Relaxed structures: YNi12

One point defect at a time was put into YNi12: O interstitial; H interstitial. The perfect cell has 26 atoms. Its lattice was held, and the atoms relaxed.

YNi12 (I4/mmm), spin-polarized, relaxed in r2SCAN:
{"group": "I4/mmm", "cell": {"a": 8.139, "c": 4.644}, "sites": [["Ni", "8f", 0.25, 0.25, 0.25], ["Ni", "8i", 0, 0.3559, 0], ["Ni", "8j", 0, 0.225, 0.5], ["Y", "2a", 0, 0, 0]]}

YNi12 (I4/mmm), spin-polarized, relaxed in PBEsol:
{"group": "I4/mmm", "cell": {"a": 8.08, "c": 4.629}, "sites": [["Ni", "8f", 0.25, 0.25, 0.25], ["Ni", "8i", 0, 0.3549, 0], ["Ni", "8j", 0, 0.2241, 0.5], ["Y", "2a", 0, 0, 0]]}

A neutral O interstitial in YNi12 (I4/mmm), 26-atom cell, spin-polarized, relaxed in r2SCAN:
27
Lattice="-4.0695 4.0695 2.3218 4.0695 4.0695 2.3218 -4.0695 4.0695 -6.9653" pbc="T T T"
Ni -2.249 4.07 -4.627
Ni -4.07 5.834 -4.609
Ni -5.239 8.079 -4.602
Ni -2.9 8.079 -4.602
Ni -2.053 2.088 -3.454
Ni -6.104 6.105 -3.466
Ni -2.035 6.105 -3.466
Ni -6.123 10.12 -3.478
Ni -2.016 10.12 -3.478
Ni -4.07 6.976 -2.363
Ni -1.169 4.129 -2.33
Ni 0 6.375 -2.323
Ni -1.821 8.139 -2.305
Y -4.07 4.083 -2.241
Ni -4.07 9.303 -2.247
Ni -2.035 2.035 -1.145
Ni -2.016 6.158 -1.133
Ni 0 5.259 -0.078
O -4.07 4.071 0.019
Ni -2.062 4.069 0.017
Ni -4.07 6.106 0.013
Ni -2.9 8.199 -0.008
Ni 0 2.877 0.109
Ni -2.034 6.104 1.177
Ni 0 6.103 2.342
Ni -2.007 8.139 2.339
Y 0 8.125 4.598

A neutral O interstitial in YNi12 (I4/mmm), 26-atom cell, spin-polarized, relaxed in PBEsol:
27
Lattice="-4.0402 4.0402 2.3143 4.0402 4.0402 2.3143 -4.0402 4.0402 -6.9429" pbc="T T T"
Ni -2.035 6.02 -5.775
Ni -2.238 4.04 -4.612
Ni -4.04 5.807 -4.598
Ni -5.211 8.029 -4.588
Ni -2.869 8.029 -4.588
Ni -6.06 6.06 -3.455
Ni -2.02 6.06 -3.455
Ni -2.005 10.061 -3.46
Ni -2.035 2.06 -3.449
Ni -4.04 6.918 -2.355
Ni -1.171 4.091 -2.321
Ni 0 6.313 -2.311
Ni -1.802 8.08 -2.298
Y -4.04 4.048 -2.246
Ni -4.04 9.243 -2.24
Ni -2.02 2.02 -1.14
Ni -2.005 6.1 -1.135
O -4.04 4.039 0.016
Ni -2.069 4.04 0.017
Ni 0 5.226 -0.047
Ni -4.04 6.039 0.007
Ni -2.869 8.131 -0.007
Ni 0 2.855 0.081
Ni -2.02 6.06 1.174
Ni 0 6.082 2.34
Ni -1.971 8.081 2.331
Y 0 8.072 4.592

A neutral H interstitial in YNi12 (I4/mmm), 26-atom cell, spin-polarized, relaxed in r2SCAN:
{"group": "C2/m", "cell": {"a": 9.37, "b": 8.139, "c": 9.287, "beta": 119.71}, "sites": [["H", "2a", 0, 0, 0], ["Ni", "4e", 0.25, 0.25, 0], ["Ni", "4f", 0.25, 0.25, 0.5], ["Ni", "4g", 0, 0.2248, 0], ["Ni", "4h", 0, 0.2268, 0.5], ["Ni", "4i", 0.1437, 0.5, 0.0705], ["Ni", "4i", 0.1441, 0.5, 0.5731], ["Ni", "4i", 0.2223, 0, 0.1116], ["Ni", "4i", 0.2285, 0, 0.6139], ["Ni", "8j", 0.0008, 0.3562, 0.7509], ["Ni", "8j", 0.2491, 0.2492, 0.7493], ["Y", "4i", 0.0005, 0, 0.7448]]}

A neutral H interstitial in YNi12 (I4/mmm), 26-atom cell, spin-polarized, relaxed in PBEsol:
{"group": "C2/m", "cell": {"a": 9.312, "b": 8.08, "c": 9.257, "beta": 119.81}, "sites": [["H", "2c", 0, 0, 0.5], ["Ni", "4e", 0.25, 0.25, 0], ["Ni", "4f", 0.25, 0.25, 0.5], ["Ni", "4g", 0, 0.2255, 0], ["Ni", "4h", 0, 0.2236, 0.5], ["Ni", "4i", 0.1448, 0.5, 0.572], ["Ni", "4i", 0.1452, 0.5, 0.073], ["Ni", "4i", 0.2232, 0, 0.6121], ["Ni", "4i", 0.226, 0, 0.1125], ["Ni", "8j", 0.0004, 0.355, 0.2505], ["Ni", "8j", 0.2491, 0.249, 0.2495], ["Y", "4i", 0.0003, 0, 0.2452]]}
